Relaxed point defects in Ag3InGa2Se6 (I-4)

Each is one defect in a periodic cell, named by the atoms that it adds and removes. Nearby atoms may have rearranged, and its site needn't be the most stable one. Unless it was free, the lattice is the bulk crystal's, which may come from another functional.

Mn in place of one Ga atom (Ag24Ga15In8MnSe48, charge -2, atomic moments summing to 3.9 μB), relaxed in r2SCAN+rVV10:
96
Lattice="0 12.0545 0 12.0545 0 0 3.0136 3.0136 -16.8429" pbc="T T T"
Ag 9.081 9.069 -16.832
Ag 15.055 9.067 -16.83
Ag 9.067 15.045 -16.839
Ag 15.043 15.044 -16.833
Se 7.609 4.68 -15.498
Se 13.549 4.705 -15.492
Se 4.441 7.384 -15.472
Se 10.566 7.35 -15.492
Se 7.524 10.717 -15.481
Se 13.56 10.742 -15.489
Se 4.535 13.391 -15.477
Se 10.551 13.368 -15.492
Ga 9.07 5.97 -14.163
Ga 9.027 12.048 -14.151
Ag 12.055 3.009 -14.122
Ag 6.069 3.068 -14.141
Ga 2.98 6.08 -14.148
Ag 5.993 9.001 -14.131
Ag 12.056 9.05 -14.118
Ga 3.027 12.058 -14.147
Se 4.374 4.608 -12.814
Se 10.462 4.591 -12.751
Se 7.683 7.444 -12.821
Se 4.399 10.625 -12.778
Se 10.419 10.629 -12.785
Se 7.653 13.487 -12.787
Se 13.689 13.484 -12.787
Se 13.641 7.465 -12.744
Ag 6.026 6.03 -11.358
In 3.023 3.026 -11.277
In 9.044 3.012 -11.265
Ag 12.052 6.021 -11.253
In 3.011 9.042 -11.261
In 9.034 9.025 -11.284
Ag 6.027 12.058 -11.309
Ag 12.052 12.056 -11.312
Se 7.429 4.432 -9.8
Se 13.482 4.412 -9.767
Se 4.622 7.622 -9.796
Se 10.618 7.633 -9.771
Se 7.443 10.447 -9.799
Se 13.464 10.457 -9.782
Se 10.636 13.65 -9.777
Se 4.613 13.664 -9.787
Ga 6.024 3.022 -8.429
Ga 12.059 3 -8.422
Ag 3.026 6.031 -8.406
Ag 9.027 6.013 -8.405
Ga 6.032 9.036 -8.439
Ga 12.041 9.045 -8.433
Ag 2.998 12.076 -8.413
Ag 9.016 12.057 -8.409
Se 7.434 1.62 -7.059
Se 4.613 4.417 -7.052
Se 10.652 4.422 -7.068
Se 1.402 7.633 -7.083
Se 7.445 7.646 -7.063
Se 4.627 10.467 -7.097
Se 10.637 10.458 -7.072
Se 1.421 1.621 -7.038
In 6.037 6.032 -5.588
In 12.08 6.015 -5.584
Ag 3.02 9.055 -5.578
In 12.059 12.048 -5.587
In 6.019 12.063 -5.584
Ag 3.02 3.027 -5.465
Ag 9.042 3.031 -5.518
Ag 9.046 9.056 -5.51
Se 10.478 1.389 -4.076
Se 7.6 4.644 -4.057
Se 10.483 7.405 -4.077
Se 4.461 7.458 -4.109
Se 1.564 10.624 -4.095
Se 7.598 10.676 -4.059
Se 4.443 1.359 -4.04
Se 1.583 4.666 -4.024
Ag 5.986 3.04 -2.677
Ag 12.097 2.964 -2.676
Ga 9.058 6.017 -2.712
Ga 3.077 6.06 -2.709
Ag 6.031 9.036 -2.69
Ag 12.048 9.026 -2.692
Ga 2.964 12.022 -2.709
Ga 9.042 12.067 -2.713
Se 1.664 1.414 -1.364
Se 7.712 1.51 -1.371
Se 10.386 4.519 -1.368
Se 4.381 4.618 -1.367
Se 1.699 7.536 -1.357
Se 7.739 7.533 -1.363
Se 4.337 10.545 -1.354
Se 10.356 10.55 -1.36
Mn 3.006 3.03 -0.017
Ga 9.046 3.016 -0.015
Ga 3.015 9.041 0.001
Ga 9.045 9.042 -0.003

Mn in place of one Ga atom (Ag24Ga15In8MnSe48, charge -1, atomic moments summing to 4.5 μB), relaxed in r2SCAN+rVV10:
96
Lattice="0 12.0545 0 12.0545 0 0 3.0136 3.0136 -16.8429" pbc="T T T"
Ag 3.01 9.055 -16.818
Ag 9.073 9.057 -16.834
Ag 9.067 15.046 -16.829
Ag 15.056 15.051 -16.833
Se 7.613 4.677 -15.486
Se 13.555 4.709 -15.495
Se 10.563 7.346 -15.49
Se 4.453 7.376 -15.465
Se 7.527 10.722 -15.486
Se 13.564 10.742 -15.494
Se 4.535 13.387 -15.477
Se 10.554 13.363 -15.489
Ga 9.072 5.969 -14.154
Ag 12.057 3.014 -14.128
Ag 6.063 3.069 -14.139
Ga 2.98 6.083 -14.146
Ag 6 9.01 -14.13
Ag 12.058 9.051 -14.124
Ga 9.028 12.048 -14.148
Ga 3.024 12.058 -14.148
Se 4.367 4.603 -12.809
Se 7.682 7.444 -12.814
Se 4.395 10.625 -12.776
Se 10.416 10.621 -12.785
Se 7.656 13.49 -12.785
Se 13.685 13.484 -12.786
Se 10.464 4.585 -12.744
Se 13.641 7.467 -12.741
Ag 6.023 6.024 -11.355
In 3.018 3.022 -11.277
In 9.043 3.01 -11.265
In 3.008 9.044 -11.264
In 9.032 9.024 -11.281
Ag 6.03 12.059 -11.312
Ag 12.049 12.051 -11.313
Ag 12.051 6.022 -11.25
Se 7.43 4.428 -9.797
Se 13.484 4.411 -9.765
Se 4.62 7.626 -9.8
Se 10.617 7.634 -9.768
Se 7.444 10.447 -9.799
Se 13.464 10.456 -9.78
Se 4.611 13.664 -9.79
Se 10.638 13.653 -9.778
Ga 6.02 3.021 -8.431
Ga 12.06 3.001 -8.423
Ag 3.029 6.034 -8.4
Ag 9.024 6.011 -8.393
Ga 6.03 9.038 -8.445
Ga 12.04 9.046 -8.433
Ag 3.002 12.074 -8.405
Ag 9.021 12.056 -8.406
Se 7.429 1.616 -7.064
Se 4.616 4.416 -7.051
Se 10.656 4.421 -7.068
Se 1.398 7.632 -7.084
Se 7.438 7.645 -7.066
Se 4.631 10.465 -7.095
Se 10.638 10.455 -7.07
Se 1.415 1.616 -7.041
In 6.031 6.035 -5.589
In 12.074 6.02 -5.584
Ag 3.021 9.052 -5.575
In 6.016 12.063 -5.584
In 12.052 12.05 -5.586
Ag 3.019 3.019 -5.465
Ag 9.044 3.023 -5.521
Ag 9.045 9.049 -5.508
Se 10.479 1.39 -4.075
Se 7.606 4.65 -4.072
Se 10.49 7.412 -4.073
Se 4.467 7.463 -4.11
Se 1.562 10.625 -4.106
Se 7.596 10.677 -4.065
Se 4.451 1.363 -4.041
Se 1.582 4.669 -4.038
Ag 6.002 3.049 -2.673
Ag 12.087 2.982 -2.671
Ga 9.056 6.023 -2.717
Ga 3.076 6.062 -2.721
Ag 6.032 9.042 -2.676
Ag 12.055 9.037 -2.677
Ga 2.964 12.022 -2.721
Ga 9.04 12.067 -2.716
Se 1.659 1.415 -1.386
Se 7.712 1.507 -1.37
Se 10.378 4.527 -1.366
Se 4.376 4.617 -1.381
Se 1.699 7.53 -1.358
Se 7.736 7.529 -1.362
Se 4.333 10.551 -1.355
Se 10.355 10.557 -1.359
Mn 3.013 3.017 -0.026
Ga 9.044 3.015 -0.015
Ga 3.014 9.041 -0.005
Ga 9.045 9.041 -0.007

Mn in place of one Ga atom (Ag24Ga15In8MnSe48, charge +1, atomic moments summing to 3 μB), loosely relaxed in r2SCAN+rVV10:
96
Lattice="0 12.0545 0 12.0545 0 0 3.0136 3.0136 -16.8429" pbc="T T T"
Mn 6.026 6.029 -16.806
Ag 15.06 9.057 -16.81
Ag 9.085 15.053 -16.83
Se 7.605 4.692 -15.521
Se 13.573 4.713 -15.498
Se 4.467 7.364 -15.49
Se 10.554 7.354 -15.498
Se 7.531 10.713 -15.523
Se 13.554 10.748 -15.503
Se 4.536 13.409 -15.517
Se 10.568 13.376 -15.499
Ag 6.075 3.052 -14.162
Ag 6 9.026 -14.152
Ga 9.039 12.046 -14.176
Ga 3.014 12.082 -14.171
Ag 12.074 3.016 -14.124
Ga 9.061 6.019 -14.13
Ga 2.984 6.06 -14.113
Ag 12.052 9.055 -14.125
Se 4.404 4.6 -12.812
Se 10.442 4.583 -12.78
Se 7.651 7.463 -12.808
Se 13.653 7.481 -12.758
Se 4.396 10.63 -12.82
Se 10.413 10.629 -12.795
Se 7.655 13.497 -12.823
Se 13.693 13.492 -12.787
In 3.032 3.02 -11.264
In 9.04 3.007 -11.261
Ag 6.027 6.026 -11.318
Ag 12.043 6.018 -11.292
In 9.032 9.044 -11.266
In 3.017 9.061 -11.262
Ag 12.059 12.046 -11.318
Ag 6.034 12.058 -11.343
Se 7.448 4.435 -9.792
Se 13.479 4.426 -9.791
Se 4.616 7.64 -9.796
Se 10.636 7.639 -9.787
Se 7.432 10.466 -9.798
Se 13.475 10.467 -9.781
Se 10.641 13.647 -9.795
Se 4.633 13.654 -9.795
Ga 6.039 3.021 -8.433
Ga 12.058 3.008 -8.444
Ag 3.009 6.047 -8.41
Ag 9.038 6.04 -8.399
Ga 12.056 9.049 -8.431
Ga 6.019 9.053 -8.431
Ag 3.031 12.064 -8.405
Ag 9.034 12.053 -8.41
Se 1.423 1.619 -7.07
Se 7.448 1.617 -7.063
Se 4.616 4.427 -7.078
Se 10.653 4.423 -7.079
Se 1.415 7.649 -7.057
Se 7.435 7.653 -7.062
Se 4.615 10.455 -7.053
Se 10.646 10.458 -7.066
In 6.027 6.03 -5.601
In 12.07 6.018 -5.598
In 6.029 12.073 -5.59
In 12.069 12.062 -5.604
Ag 3.022 3.028 -5.514
Ag 9.055 3.024 -5.522
Ag 3.026 9.045 -5.503
Ag 9.051 9.051 -5.517
Se 10.494 1.398 -4.067
Se 7.611 4.648 -4.068
Se 4.462 7.411 -4.057
Se 10.486 7.407 -4.08
Se 1.571 10.673 -4.064
Se 7.61 10.687 -4.072
Se 4.467 1.407 -4.049
Se 1.571 4.635 -4.041
Ag 12.079 2.956 -2.676
Ag 6.025 3.079 -2.684
Ga 3.012 6.042 -2.703
Ga 9.06 6.03 -2.715
Ag 6.047 9.05 -2.71
Ag 12.048 9.033 -2.711
Ga 3.029 12.046 -2.723
Ga 9.045 12.068 -2.717
Se 7.715 1.516 -1.367
Se 10.391 4.527 -1.356
Se 1.675 7.536 -1.351
Se 7.724 7.53 -1.37
Se 4.36 10.559 -1.359
Se 10.372 10.563 -1.37
Se 1.721 1.485 -1.341
Se 4.326 4.54 -1.335
Ag 12.045 0.02 -0.016
Ga 9.049 3.017 -0.014
Ag 6.056 6.013 -0.016
Ga 3.019 9.049 -0.027
Ga 9.046 9.047 -0.024
